Relaxed point defects in Cu4Al4TeS7 (P1)

Each is one defect in a periodic cell, named by the atoms that it adds and removes. Nearby atoms may have rearranged, and its site needn't be the most stable one. Unless it was free, the lattice is the bulk crystal's, which may come from another functional.

One interstitial H atom (Al12Cu12HS21Te3, charge +1), loosely relaxed in r2SCAN:
49
Lattice="-3.8028 0.418 -9.0445 3.8041 -9.0855 -0.0065 -11.3415 0.0285 -0.0256" pbc="T T T"
Cu -7.612 -8.583 -9.059
S -13.274 -0.88 -8.886
S -5.693 -0.88 -8.916
S -9.455 -0.774 -8.886
Al -7.721 -4.931 -8.012
Cu -3.807 -4.942 -7.933
Cu -11.205 -4.965 -7.789
S -3.706 -7.126 -7.379
S 0.002 -7.176 -7.281
S -7.588 -7.064 -7.304
Al -9.435 -1.856 -6.857
Al -13.223 -1.911 -6.844
Cu -5.737 -1.897 -6.807
S -7.632 -3.224 -6.541
S -3.783 -3.203 -6.533
S -11.313 -3.124 -6.523
Al -9.459 -7.348 -6.054
Cu -5.62 -7.223 -6.059
Al -1.894 -7.341 -6.026
S -13.203 -0.344 -5.189
S -9.439 -0.301 -5.201
S -5.687 -0.329 -5.107
S -1.891 -5.682 -4.454
Cu 0.019 -4.368 -4.456
Cu -7.62 -4.32 -4.477
Al -3.726 -4.331 -4.538
S -9.469 -5.741 -4.424
S -5.642 -5.59 -4.44
Cu -11.313 -0.597 -3.892
Al -7.603 -0.558 -3.911
Cu -3.743 -0.542 -3.851
S -3.724 -2.664 -2.957
S -11.333 -2.674 -2.875
S -7.57 -2.593 -2.929
Al -9.382 -6.91 -2.497
Cu -1.919 -6.903 -2.493
Al -5.638 -6.819 -2.52
S -7.492 -8.118 -2.223
S -3.834 -8.149 -2.202
S 0.04 -8.105 -2.123
Al -1.905 -2.772 -1.606
Al -9.43 -2.701 -1.631
Cu -5.625 -2.607 -1.647
Te -5.783 -4.984 -0.684
Te -1.94 -5.176 -0.619
Te -9.214 -5.109 -0.581
H 0.204 -5.139 -0.512
Cu -7.533 -9.014 -0.064
Al -3.731 0.01 -0.04

One interstitial H atom (Al12Cu12HS21Te3, charge -1), loosely relaxed in r2SCAN:
49
Lattice="-3.8028 0.418 -9.0445 3.8041 -9.0855 -0.0065 -11.3415 0.0285 -0.0256" pbc="T T T"
Cu -7.631 -8.555 -9.042
S -5.691 -0.897 -8.875
S -9.447 -0.779 -8.863
S -13.276 -0.859 -8.826
Al -7.623 -4.935 -8.087
Cu -11.481 -4.935 -7.941
Cu -3.621 -4.91 -7.911
S -3.707 -7.119 -7.361
S -7.595 -7.051 -7.267
S -0.08 -7.137 -7.269
Al -13.247 -1.906 -6.816
Al -9.452 -1.894 -6.845
Cu -5.759 -1.869 -6.72
S -7.639 -3.256 -6.552
S -3.79 -3.203 -6.456
S -11.349 -3.149 -6.548
Al -9.515 -7.316 -6.073
Cu -5.606 -7.277 -6.051
Al -1.942 -7.411 -5.965
S -9.501 -0.344 -5.202
S -1.988 -0.334 -5.169
S -5.874 -0.347 -4.98
Cu -7.58 -4.427 -4.527
Al -3.712 -4.354 -4.49
Cu 0.008 -4.353 -4.469
S -9.492 -5.741 -4.423
S -5.593 -5.663 -4.407
S -1.879 -5.701 -4.434
Cu -11.451 -0.53 -3.931
Cu -3.871 -0.58 -3.84
Al -7.873 -0.676 -3.616
S -7.405 -2.779 -2.953
S -3.701 -2.697 -2.904
S -0.064 -2.657 -2.916
H -9.259 -0.926 -2.495
Al -9.403 -6.798 -2.409
Al -5.613 -6.822 -2.431
Cu -1.823 -6.832 -2.425
S -7.524 -8.07 -2.214
S 0.077 -8.14 -2.106
S -3.726 -8.043 -2.13
Al -9.378 -2.419 -1.811
Al -1.865 -2.812 -1.568
Cu -5.565 -2.684 -1.555
Te -9.423 -4.907 -0.69
Te -5.792 -5.037 -0.587
Te -1.757 -5.161 -0.517
Cu -7.533 -9 -0.053
Al 0.088 -9.075 -0.018

One interstitial H atom (Al12Cu12HS21Te3, atomic moments summing to 0.5 μB), loosely relaxed in r2SCAN:
49
Lattice="-3.8028 0.418 -9.0445 3.8041 -9.0855 -0.0065 -11.3415 0.0285 -0.0256" pbc="T T T"
S -13.284 -0.894 -8.911
S -5.696 -0.878 -8.941
S -9.428 -0.799 -8.889
Cu -3.791 -4.884 -8.098
Al -8.112 -5.038 -7.739
Cu -10.612 -5.086 -7.502
S -3.713 -7.089 -7.401
S -7.5 -7.19 -7.327
S -0.05 -7.238 -7.305
Al -13.215 -1.878 -6.842
Al -9.416 -1.857 -6.835
Cu -5.685 -1.875 -6.822
S -3.757 -3.208 -6.555
S -7.583 -3.16 -6.535
S -11.298 -3.112 -6.54
Cu -5.579 -7.25 -6.052
Al -9.436 -7.202 -6.141
Al -1.918 -7.339 -6.033
S -13.227 -0.266 -5.235
S -9.452 -0.307 -5.177
S -5.696 -0.318 -5.099
Al -3.722 -4.324 -4.558
S -1.894 -5.684 -4.451
S -5.639 -5.584 -4.479
Cu 0.033 -4.375 -4.476
Cu -7.636 -4.301 -4.512
S -9.453 -5.735 -4.366
Cu -11.377 -0.626 -3.916
Al -7.611 -0.57 -3.908
Cu -3.727 -0.496 -3.857
S -3.711 -2.639 -2.997
S -7.589 -2.596 -2.923
S -0.021 -2.729 -2.833
Al -5.656 -6.84 -2.57
Al -9.386 -6.871 -2.426
Cu -1.935 -6.824 -2.425
S -7.508 -8.134 -2.257
S -3.838 -8.146 -2.222
S 0.022 -8.073 -2.11
Cu -5.613 -2.582 -1.692
Al -9.45 -2.77 -1.619
Al -1.939 -2.845 -1.578
Te -5.818 -4.97 -0.808
H 0.115 -5.087 -0.601
Te -2.14 -5.181 -0.481
Te -9.135 -5.115 -0.505
Cu -3.799 -9.057 -0.06
Cu -7.532 -9.025 -0.114
Al 0.075 -9.063 -0.047
